Relaxed structures from a DFT study of the reaction SiH3CH3(g) → SiH2CH3* + H* (dissociative adsorption) at neighbouring atoms of two dimers in one row (bare Ge and bare Ge) on clean Si(001)-2×1

They can include metastable forms and reference structures, such as a clean host or a free molecule. Learned potentials proposed many of the starting structures, and made any amorphous part.

A slab (CGe2H38Si111), relaxed in r2SCAN+rVV10 with the first 64 atoms held:
152
Lattice="15.3748 0 0 0 15.3748 0 0 0 27.5" pbc="T T F"
H 1.922 0.789 6
H 5.766 0.789 6
H 9.609 0.789 6
H 13.453 0.789 6
H 1.922 3.055 6
H 5.766 3.055 6
H 9.609 3.055 6
H 13.453 3.055 6
H 1.922 4.633 6
H 5.766 4.633 6
H 9.609 4.633 6
H 13.453 4.633 6
H 1.922 6.899 6
H 5.766 6.899 6
H 9.609 6.899 6
H 13.453 6.899 6
H 1.922 8.476 6
H 5.766 8.476 6
H 9.609 8.476 6
H 13.453 8.476 6
H 1.922 10.742 6
H 5.766 10.742 6
H 9.609 10.742 6
H 13.453 10.742 6
H 1.922 12.32 6
H 5.766 12.32 6
H 9.609 12.32 6
H 13.453 12.32 6
H 1.922 14.586 6
H 5.766 14.586 6
H 9.609 14.586 6
H 13.453 14.586 6
Si 1.922 1.922 6.968
Si 5.766 1.922 6.968
Si 9.609 1.922 6.968
Si 13.453 1.922 6.968
Si 1.922 5.766 6.968
Si 5.766 5.766 6.968
Si 9.609 5.766 6.968
Si 13.453 5.766 6.968
Si 1.922 9.609 6.968
Si 5.766 9.609 6.968
Si 9.609 9.609 6.968
Si 13.453 9.609 6.968
Si 1.922 13.453 6.968
Si 5.766 13.453 6.968
Si 9.609 13.453 6.968
Si 13.453 13.453 6.968
Si 0 1.922 8.327
Si 3.844 1.922 8.327
Si 7.687 1.922 8.327
Si 11.531 1.922 8.327
Si 0 5.766 8.327
Si 3.844 5.766 8.327
Si 7.687 5.766 8.327
Si 11.531 5.766 8.327
Si 0 9.609 8.327
Si 3.844 9.609 8.327
Si 7.687 9.609 8.327
Si 11.531 9.609 8.327
Si 0 13.453 8.327
Si 3.844 13.453 8.327
Si 7.687 13.453 8.327
Si 11.531 13.453 8.327
Si 3.908 0.001 9.679
Si 7.674 -0.001 9.687
Si 11.59 -0.001 9.686
Si 15.358 0.001 9.685
Si 3.86 3.843 9.684
Si 7.627 3.845 9.684
Si 11.549 3.841 9.682
Si 15.311 3.843 9.68
Si 3.909 7.687 9.681
Si 7.673 7.689 9.688
Si 11.591 7.689 9.684
Si 15.358 7.687 9.683
Si 3.861 11.531 9.685
Si 7.625 11.529 9.685
Si 11.546 11.532 9.684
Si 15.311 11.532 9.679
Si 1.954 0.002 10.937
Si 1.89 3.844 10.938
Si 9.585 3.842 10.942
Si 1.953 7.687 10.938
Si 1.89 11.531 10.938
Si 9.581 11.526 10.947
Si 9.64 7.695 10.953
Si 9.639 15.367 10.955
Si 5.792 0.003 11.137
Si 13.48 0.003 11.14
Si 5.736 3.846 11.139
Si 13.425 3.839 11.136
Si 5.793 7.687 11.142
Si 13.481 7.685 11.136
Si 5.736 11.529 11.143
Si 13.426 11.535 11.133
Si 1.921 1.923 12.266
Si 9.605 1.922 12.273
Si 1.919 5.766 12.266
Si 9.613 5.762 12.265
Si 1.917 9.608 12.265
Si 9.6 9.618 12.289
Si 9.601 13.44 12.281
Si 1.922 13.454 12.263
Si 5.765 1.924 12.546
Si 13.445 5.759 12.539
Si 13.447 9.615 12.533
Si 5.764 13.457 12.543
Si 13.454 13.455 12.544
Si 13.45 1.922 12.552
Si 5.764 5.766 12.551
Si 5.764 9.606 12.553
Si 3.739 1.816 13.8
Si 11.421 1.821 13.806
Si 0.106 2.028 13.804
Si 7.785 2.035 13.808
Si 0.096 5.649 13.792
Si 7.808 5.637 13.769
Si 3.734 5.872 13.802
Si 11.429 5.887 13.803
Si 3.731 9.5 13.801
Si 11.439 9.496 13.806
Si 0.093 9.723 13.79
Si 7.79 9.735 13.801
Si 0.106 13.352 13.798
Si 7.778 13.355 13.809
Si 11.432 13.547 13.802
Si 3.739 13.562 13.797
Si 1.002 0.002 14.534
Si 8.661 0.004 14.523
Si 2.85 3.843 14.534
Si 10.539 3.858 14.527
Si 0.954 7.687 14.519
Si 2.854 11.534 14.532
Si 10.563 11.519 14.543
Ge 8.62 7.682 14.718
Si 8.314 3.852 15.249
Si 3.173 7.684 15.247
Si 0.627 11.533 15.249
Si 10.882 15.37 15.243
Si 3.226 0 15.261
Si 0.626 3.844 15.264
Si 11.009 7.69 15.323
Ge 8.277 11.542 15.392
H 5.906 6.474 16.455
H 8.008 7.645 16.512
H 5.703 9.559 16.55
Si 6.687 7.422 17.278
C 5.897 9.081 17.512
H 4.94 8.963 18.026
H 6.537 9.74 18.1
H 7.139 6.788 18.538

A slab (CGe2H38Si111), relaxed in r2SCAN+rVV10 with the first 64 atoms held:
152
Lattice="15.3748 0 0 0 15.3748 0 0 0 27.5" pbc="T T F"
H 1.922 0.789 6
H 5.766 0.789 6
H 9.609 0.789 6
H 13.453 0.789 6
H 1.922 3.055 6
H 5.766 3.055 6
H 9.609 3.055 6
H 13.453 3.055 6
H 1.922 4.633 6
H 5.766 4.633 6
H 9.609 4.633 6
H 13.453 4.633 6
H 1.922 6.899 6
H 5.766 6.899 6
H 9.609 6.899 6
H 13.453 6.899 6
H 1.922 8.476 6
H 5.766 8.476 6
H 9.609 8.476 6
H 13.453 8.476 6
H 1.922 10.742 6
H 5.766 10.742 6
H 9.609 10.742 6
H 13.453 10.742 6
H 1.922 12.32 6
H 5.766 12.32 6
H 9.609 12.32 6
H 13.453 12.32 6
H 1.922 14.586 6
H 5.766 14.586 6
H 9.609 14.586 6
H 13.453 14.586 6
Si 1.922 1.922 6.968
Si 5.766 1.922 6.968
Si 9.609 1.922 6.968
Si 13.453 1.922 6.968
Si 1.922 5.766 6.968
Si 5.766 5.766 6.968
Si 9.609 5.766 6.968
Si 13.453 5.766 6.968
Si 1.922 9.609 6.968
Si 5.766 9.609 6.968
Si 9.609 9.609 6.968
Si 13.453 9.609 6.968
Si 1.922 13.453 6.968
Si 5.766 13.453 6.968
Si 9.609 13.453 6.968
Si 13.453 13.453 6.968
Si 0 1.922 8.327
Si 3.844 1.922 8.327
Si 7.687 1.922 8.327
Si 11.531 1.922 8.327
Si 0 5.766 8.327
Si 3.844 5.766 8.327
Si 7.687 5.766 8.327
Si 11.531 5.766 8.327
Si 0 9.609 8.327
Si 3.844 9.609 8.327
Si 7.687 9.609 8.327
Si 11.531 9.609 8.327
Si 0 13.453 8.327
Si 3.844 13.453 8.327
Si 7.687 13.453 8.327
Si 11.531 13.453 8.327
Si 3.907 0.001 9.679
Si 7.673 -0.001 9.687
Si 15.358 0 9.684
Si 3.859 3.843 9.684
Si 7.627 3.845 9.684
Si 11.549 3.842 9.683
Si 15.31 3.844 9.682
Si 3.908 7.686 9.68
Si 7.675 7.689 9.688
Si 11.592 7.689 9.685
Si 15.358 7.687 9.684
Si 3.859 11.532 9.683
Si 7.626 11.53 9.684
Si 11.549 11.532 9.684
Si 15.31 11.531 9.68
Si 11.591 15.373 9.685
Si 1.953 0.001 10.938
Si 1.89 3.845 10.94
Si 9.584 3.844 10.943
Si 1.953 7.687 10.938
Si 1.89 11.531 10.938
Si 9.583 11.529 10.943
Si 9.641 7.695 10.953
Si 9.639 15.366 10.953
Si 5.791 0.002 11.136
Si 13.481 0 11.14
Si 5.735 3.843 11.138
Si 13.425 3.843 11.14
Si 5.793 7.686 11.138
Si 13.482 7.687 11.14
Si 5.735 11.533 11.138
Si 13.426 11.531 11.138
Si 1.921 1.922 12.266
Si 9.607 1.921 12.27
Si 1.921 5.767 12.267
Si 9.612 5.763 12.268
Si 1.919 9.609 12.265
Si 9.605 9.621 12.283
Si 9.602 13.441 12.281
Si 1.921 13.453 12.265
Si 5.763 1.922 12.546
Si 13.451 1.921 12.548
Si 5.762 5.764 12.547
Si 13.446 5.764 12.548
Si 5.761 9.609 12.541
Si 13.447 9.611 12.544
Si 5.764 13.458 12.544
Si 13.454 13.452 12.546
Si 3.737 1.817 13.801
Si 11.424 1.815 13.803
Si 0.105 2.028 13.802
Si 7.787 2.024 13.802
Si 7.802 5.634 13.768
Si 0.101 5.658 13.799
Si 3.737 5.876 13.803
Si 11.425 5.891 13.811
Si 3.737 9.504 13.797
Si 11.433 9.492 13.816
Si 0.101 9.719 13.798
Si 7.786 9.742 13.777
Si 0.106 13.345 13.802
Si 7.778 13.352 13.808
Si 11.43 13.541 13.804
Si 3.739 13.564 13.798
Si 0.993 -0.001 14.534
Si 2.853 3.846 14.535
Si 10.545 3.853 14.521
Si 0.982 7.689 14.532
Si 2.856 11.534 14.53
Si 10.551 11.516 14.548
Si 8.668 15.372 14.523
Ge 8.595 7.691 14.704
Si 8.321 3.841 15.238
Si 10.89 15.367 15.246
Si 3.218 0.002 15.26
Si 0.628 3.844 15.258
Si 3.207 7.692 15.258
Si 10.976 7.689 15.333
Si 0.634 11.531 15.26
Ge 8.259 11.53 15.39
H 7.802 7.827 16.423
H 6.016 6.213 16.572
Si 6.857 7.101 17.404
H 6.057 8.212 17.969
H 8.538 5.47 18.142
C 7.917 6.216 18.638
H 8.562 6.914 19.172
H 7.285 5.704 19.366

A slab (CGe2H38Si111), relaxed in r2SCAN+rVV10 with the first 64 atoms held:
152
Lattice="15.3748 0 0 0 15.3748 0 0 0 27.5" pbc="T T F"
H 1.922 0.789 6
H 5.766 0.789 6
H 9.609 0.789 6
H 13.453 0.789 6
H 1.922 3.055 6
H 5.766 3.055 6
H 9.609 3.055 6
H 13.453 3.055 6
H 1.922 4.633 6
H 5.766 4.633 6
H 9.609 4.633 6
H 13.453 4.633 6
H 1.922 6.899 6
H 5.766 6.899 6
H 9.609 6.899 6
H 13.453 6.899 6
H 1.922 8.476 6
H 5.766 8.476 6
H 9.609 8.476 6
H 13.453 8.476 6
H 1.922 10.742 6
H 5.766 10.742 6
H 9.609 10.742 6
H 13.453 10.742 6
H 1.922 12.32 6
H 5.766 12.32 6
H 9.609 12.32 6
H 13.453 12.32 6
H 1.922 14.586 6
H 5.766 14.586 6
H 9.609 14.586 6
H 13.453 14.586 6
Si 1.922 1.922 6.968
Si 5.766 1.922 6.968
Si 9.609 1.922 6.968
Si 13.453 1.922 6.968
Si 1.922 5.766 6.968
Si 5.766 5.766 6.968
Si 9.609 5.766 6.968
Si 13.453 5.766 6.968
Si 1.922 9.609 6.968
Si 5.766 9.609 6.968
Si 9.609 9.609 6.968
Si 13.453 9.609 6.968
Si 1.922 13.453 6.968
Si 5.766 13.453 6.968
Si 9.609 13.453 6.968
Si 13.453 13.453 6.968
Si 0 1.922 8.327
Si 3.844 1.922 8.327
Si 7.687 1.922 8.327
Si 11.531 1.922 8.327
Si 0 5.766 8.327
Si 3.844 5.766 8.327
Si 7.687 5.766 8.327
Si 11.531 5.766 8.327
Si 0 9.609 8.327
Si 3.844 9.609 8.327
Si 7.687 9.609 8.327
Si 11.531 9.609 8.327
Si 0 13.453 8.327
Si 3.844 13.453 8.327
Si 7.687 13.453 8.327
Si 11.531 13.453 8.327
Si 3.906 0.001 9.678
Si 7.673 -0.001 9.687
Si 11.591 -0.001 9.685
Si 15.357 0 9.685
Si 3.858 3.843 9.683
Si 7.627 3.845 9.683
Si 11.549 3.842 9.685
Si 15.309 3.843 9.681
Si 3.909 7.687 9.681
Si 7.674 7.689 9.688
Si 11.591 7.688 9.685
Si 15.358 7.687 9.684
Si 3.86 11.531 9.684
Si 7.627 11.53 9.684
Si 11.55 11.532 9.684
Si 15.312 11.532 9.68
Si 1.953 0.001 10.937
Si 1.889 3.844 10.939
Si 9.583 3.845 10.943
Si 1.954 7.686 10.938
Si 1.89 11.53 10.94
Si 9.584 11.529 10.943
Si 9.64 7.695 10.954
Si 9.639 15.367 10.953
Si 5.791 0.002 11.135
Si 13.48 0.002 11.142
Si 5.735 3.844 11.136
Si 13.425 3.842 11.142
Si 5.793 7.687 11.139
Si 13.481 7.686 11.14
Si 5.736 11.531 11.138
Si 13.428 11.532 11.139
Si 1.92 1.922 12.265
Si 9.605 1.921 12.271
Si 1.919 5.765 12.266
Si 9.608 5.764 12.27
Si 1.922 9.607 12.266
Si 9.603 9.622 12.282
Si 9.602 13.441 12.281
Si 1.922 13.454 12.263
Si 5.762 1.923 12.542
Si 5.761 5.763 12.545
Si 13.447 5.763 12.549
Si 5.764 9.609 12.544
Si 13.451 9.61 12.542
Si 5.763 13.457 12.54
Si 13.454 13.454 12.547
Si 13.45 1.921 12.553
Si 3.738 1.817 13.798
Si 11.42 1.819 13.806
Si 0.106 2.027 13.804
Si 7.783 2.028 13.8
Si 7.797 5.63 13.772
Si 0.103 5.656 13.802
Si 3.736 5.873 13.8
Si 11.425 5.887 13.81
Si 3.739 9.501 13.799
Si 11.435 9.499 13.809
Si 0.103 9.712 13.799
Si 7.79 9.744 13.784
Si 0.108 13.35 13.8
Si 7.777 13.352 13.805
Si 11.43 13.545 13.806
Si 3.739 13.562 13.796
Si 1.002 0.001 14.534
Si 8.658 -0.001 14.52
Si 2.851 3.844 14.532
Si 10.537 3.855 14.527
Si 0.989 7.685 14.537
Si 2.858 11.532 14.531
Si 10.555 11.521 14.552
Ge 8.591 7.688 14.708
Si 8.31 3.841 15.244
Si 0.634 11.53 15.249
Si 10.879 15.369 15.245
Si 3.227 0.001 15.26
Si 0.629 3.843 15.263
Si 3.217 7.688 15.261
Si 10.978 7.693 15.316
Ge 8.262 11.538 15.392
H 7.665 7.629 16.361
Si 8.031 7.853 17.847
H 9.827 6.178 17.948
H 8.845 9.086 17.877
H 8.266 5.459 18.378
C 8.893 6.344 18.486
H 6.7 8.082 18.459
H 9.128 6.479 19.544

A slab (CGe2H40Si111), relaxed in r2SCAN+rVV10 with the first 64 atoms held:
154
Lattice="15.3748 0 0 0 15.3748 0 0 0 27.5" pbc="T T F"
H 1.922 0.789 6
H 5.766 0.789 6
H 9.609 0.789 6
H 13.453 0.789 6
H 1.922 3.055 6
H 5.766 3.055 6
H 9.609 3.055 6
H 13.453 3.055 6
H 1.922 4.633 6
H 5.766 4.633 6
H 9.609 4.633 6
H 13.453 4.633 6
H 1.922 6.899 6
H 5.766 6.899 6
H 9.609 6.899 6
H 13.453 6.899 6
H 1.922 8.476 6
H 5.766 8.476 6
H 9.609 8.476 6
H 13.453 8.476 6
H 1.922 10.742 6
H 5.766 10.742 6
H 9.609 10.742 6
H 13.453 10.742 6
H 1.922 12.32 6
H 5.766 12.32 6
H 9.609 12.32 6
H 13.453 12.32 6
H 1.922 14.586 6
H 5.766 14.586 6
H 9.609 14.586 6
H 13.453 14.586 6
Si 1.922 1.922 6.968
Si 5.766 1.922 6.968
Si 9.609 1.922 6.968
Si 13.453 1.922 6.968
Si 1.922 5.766 6.968
Si 5.766 5.766 6.968
Si 9.609 5.766 6.968
Si 13.453 5.766 6.968
Si 1.922 9.609 6.968
Si 5.766 9.609 6.968
Si 9.609 9.609 6.968
Si 13.453 9.609 6.968
Si 1.922 13.453 6.968
Si 5.766 13.453 6.968
Si 9.609 13.453 6.968
Si 13.453 13.453 6.968
Si 0 1.922 8.327
Si 3.844 1.922 8.327
Si 7.687 1.922 8.327
Si 11.531 1.922 8.327
Si 0 5.766 8.327
Si 3.844 5.766 8.327
Si 7.687 5.766 8.327
Si 11.531 5.766 8.327
Si 0 9.609 8.327
Si 3.844 9.609 8.327
Si 7.687 9.609 8.327
Si 11.531 9.609 8.327
Si 0 13.453 8.327
Si 3.844 13.453 8.327
Si 7.687 13.453 8.327
Si 11.531 13.453 8.327
Si 3.903 0.002 9.677
Si 7.676 0.002 9.686
Si 11.59 0 9.687
Si 15.352 0.001 9.688
Si 3.863 3.843 9.686
Si 7.632 3.845 9.687
Si 11.547 3.842 9.687
Si 15.316 3.841 9.68
Si 3.903 7.686 9.679
Si 7.665 7.688 9.681
Si 11.583 7.689 9.686
Si 15.354 7.687 9.685
Si 3.863 11.531 9.683
Si 7.639 11.529 9.684
Si 11.555 11.531 9.683
Si 15.313 11.532 9.679
Si 1.95 0.002 10.937
Si 1.893 3.843 10.942
Si 1.949 7.684 10.938
Si 9.625 7.699 10.947
Si 1.892 11.531 10.935
Si 9.595 11.521 10.948
Si 9.586 3.848 10.957
Si 9.638 15.371 10.957
Si 5.789 0.009 11.128
Si 5.741 3.846 11.143
Si 13.429 3.834 11.135
Si 5.787 7.681 11.135
Si 13.474 7.689 11.139
Si 5.745 11.53 11.132
Si 13.433 11.537 11.139
Si 13.476 15.371 11.15
Si 1.925 1.92 12.269
Si 9.609 1.923 12.289
Si 1.926 5.765 12.269
Si 9.577 5.778 12.264
Si 1.919 9.608 12.261
Si 9.608 9.61 12.276
Si 9.643 13.442 12.264
Si 1.921 13.454 12.259
Si 5.764 1.921 12.549
Si 13.464 5.756 12.533
Si 5.762 9.608 12.534
Si 13.456 9.614 12.542
Si 5.753 13.462 12.522
Si 13.45 1.921 12.559
Si 5.773 5.764 12.554
Si 13.443 13.452 12.562
Si 7.79 13.434 13.742
Si 3.74 1.815 13.806
Si 11.427 1.808 13.831
Si 0.109 2.023 13.804
Si 7.782 2.034 13.82
Si 0.109 5.655 13.802
Si 7.806 5.688 13.795
Si 11.425 5.795 13.758
Si 3.745 5.871 13.803
Si 3.737 9.5 13.785
Si 7.795 9.621 13.761
Si 11.42 9.611 13.776
Si 0.107 9.719 13.799
Si 0.109 13.34 13.798
Si 11.406 13.508 13.808
Si 3.736 13.565 13.788
Si 8.71 0.036 14.543
Si 2.858 3.845 14.542
Si 10.485 3.81 14.548
Si 0.991 7.689 14.532
Si 2.864 11.531 14.524
Si 0.997 15.367 14.535
Ge 8.364 7.669 15.019
Si 10.808 7.695 15.007
Si 10.857 11.547 14.995
Ge 8.413 11.536 15.07
Si 8.268 3.862 15.244
Si 0.632 3.839 15.259
Si 3.217 7.692 15.254
Si 0.644 11.531 15.26
Si 10.923 15.348 15.25
Si 3.223 15.37 15.263
H 11.375 7.67 16.386
H 11.394 11.528 16.388
H 7.83 7.689 16.459
H 5.183 12.347 16.501
H 5.269 10.576 16.596
C 5.566 11.507 17.087
Si 7.429 11.612 17.23
H 7.845 12.887 17.871
H 7.964 10.48 18.031
H 5.094 11.538 18.071

A slab (CGe2H38Si111), relaxed in r2SCAN+rVV10 with the first 64 atoms held:
152
Lattice="15.3748 0 0 0 15.3748 0 0 0 27.5" pbc="T T F"
H 1.922 0.789 6
H 5.766 0.789 6
H 9.609 0.789 6
H 13.453 0.789 6
H 1.922 3.055 6
H 5.766 3.055 6
H 9.609 3.055 6
H 13.453 3.055 6
H 1.922 4.633 6
H 5.766 4.633 6
H 9.609 4.633 6
H 13.453 4.633 6
H 1.922 6.899 6
H 5.766 6.899 6
H 9.609 6.899 6
H 13.453 6.899 6
H 1.922 8.476 6
H 5.766 8.476 6
H 9.609 8.476 6
H 13.453 8.476 6
H 1.922 10.742 6
H 5.766 10.742 6
H 9.609 10.742 6
H 13.453 10.742 6
H 1.922 12.32 6
H 5.766 12.32 6
H 9.609 12.32 6
H 13.453 12.32 6
H 1.922 14.586 6
H 5.766 14.586 6
H 9.609 14.586 6
H 13.453 14.586 6
Si 1.922 1.922 6.968
Si 5.766 1.922 6.968
Si 9.609 1.922 6.968
Si 13.453 1.922 6.968
Si 1.922 5.766 6.968
Si 5.766 5.766 6.968
Si 9.609 5.766 6.968
Si 13.453 5.766 6.968
Si 1.922 9.609 6.968
Si 5.766 9.609 6.968
Si 9.609 9.609 6.968
Si 13.453 9.609 6.968
Si 1.922 13.453 6.968
Si 5.766 13.453 6.968
Si 9.609 13.453 6.968
Si 13.453 13.453 6.968
Si 0 1.922 8.327
Si 3.844 1.922 8.327
Si 7.687 1.922 8.327
Si 11.531 1.922 8.327
Si 0 5.766 8.327
Si 3.844 5.766 8.327
Si 7.687 5.766 8.327
Si 11.531 5.766 8.327
Si 0 9.609 8.327
Si 3.844 9.609 8.327
Si 7.687 9.609 8.327
Si 11.531 9.609 8.327
Si 0 13.453 8.327
Si 3.844 13.453 8.327
Si 7.687 13.453 8.327
Si 11.531 13.453 8.327
Si 3.901 0.003 9.676
Si 7.671 0.001 9.684
Si 11.587 -0.001 9.687
Si 15.353 0.001 9.685
Si 3.863 3.843 9.685
Si 7.629 3.845 9.686
Si 11.545 3.842 9.686
Si 15.316 3.842 9.678
Si 3.905 7.686 9.679
Si 7.667 7.688 9.685
Si 11.581 7.689 9.688
Si 15.356 7.687 9.683
Si 3.864 11.532 9.683
Si 7.642 11.528 9.689
Si 11.554 11.53 9.684
Si 15.315 11.533 9.678
Si 1.949 0.002 10.937
Si 1.893 3.842 10.941
Si 1.951 7.685 10.937
Si 1.894 11.532 10.936
Si 9.583 3.845 10.954
Si 9.627 7.693 10.958
Si 9.6 11.516 10.96
Si 9.633 15.368 10.954
Si 5.786 0.011 11.128
Si 13.477 0 11.144
Si 5.739 3.845 11.143
Si 13.43 3.834 11.131
Si 5.786 7.681 11.137
Si 13.476 7.688 11.135
Si 5.744 11.531 11.134
Si 13.434 11.539 11.135
Si 1.921 1.921 12.268
Si 9.605 1.919 12.281
Si 1.924 5.765 12.267
Si 9.573 5.77 12.273
Si 1.92 9.608 12.26
Si 9.604 9.603 12.297
Si 9.638 13.441 12.268
Si 1.917 13.454 12.261
Si 13.473 5.757 12.528
Si 5.756 9.608 12.536
Si 13.47 9.614 12.533
Si 5.749 13.465 12.524
Si 5.764 1.922 12.551
Si 13.452 1.923 12.553
Si 5.77 5.761 12.555
Si 13.449 13.456 12.553
Si 7.784 13.44 13.745
Si 3.736 1.814 13.804
Si 11.426 1.816 13.814
Si 0.106 2.027 13.806
Si 7.784 2.04 13.818
Si 0.111 5.655 13.804
Si 7.8 5.676 13.8
Si 11.441 5.796 13.759
Si 3.74 5.873 13.801
Si 3.734 9.502 13.789
Si 7.781 9.622 13.771
Si 11.45 9.612 13.782
Si 0.112 9.721 13.799
Si 0.106 13.346 13.799
Si 11.419 13.53 13.799
Si 3.731 13.566 13.791
Si 8.712 0.042 14.538
Si 2.852 3.845 14.537
Si 10.494 3.819 14.54
Si 0.989 7.689 14.534
Si 2.854 11.533 14.527
Si 0.991 15.372 14.539
Si 10.851 11.559 14.931
Ge 8.344 7.662 15.018
Si 10.79 7.693 14.96
Ge 8.414 11.54 15.069
Si 10.927 15.364 15.242
Si 0.629 3.841 15.265
Si 8.279 3.859 15.255
Si 3.215 7.691 15.255
Si 0.632 11.534 15.263
Si 3.218 15.372 15.263
H 7.828 7.679 16.463
H 5.204 12.365 16.525
H 5.285 10.594 16.619
C 5.589 11.524 17.107
Si 7.454 11.62 17.239
H 7.877 12.896 17.875
H 7.99 10.488 18.037
H 5.125 11.556 18.095
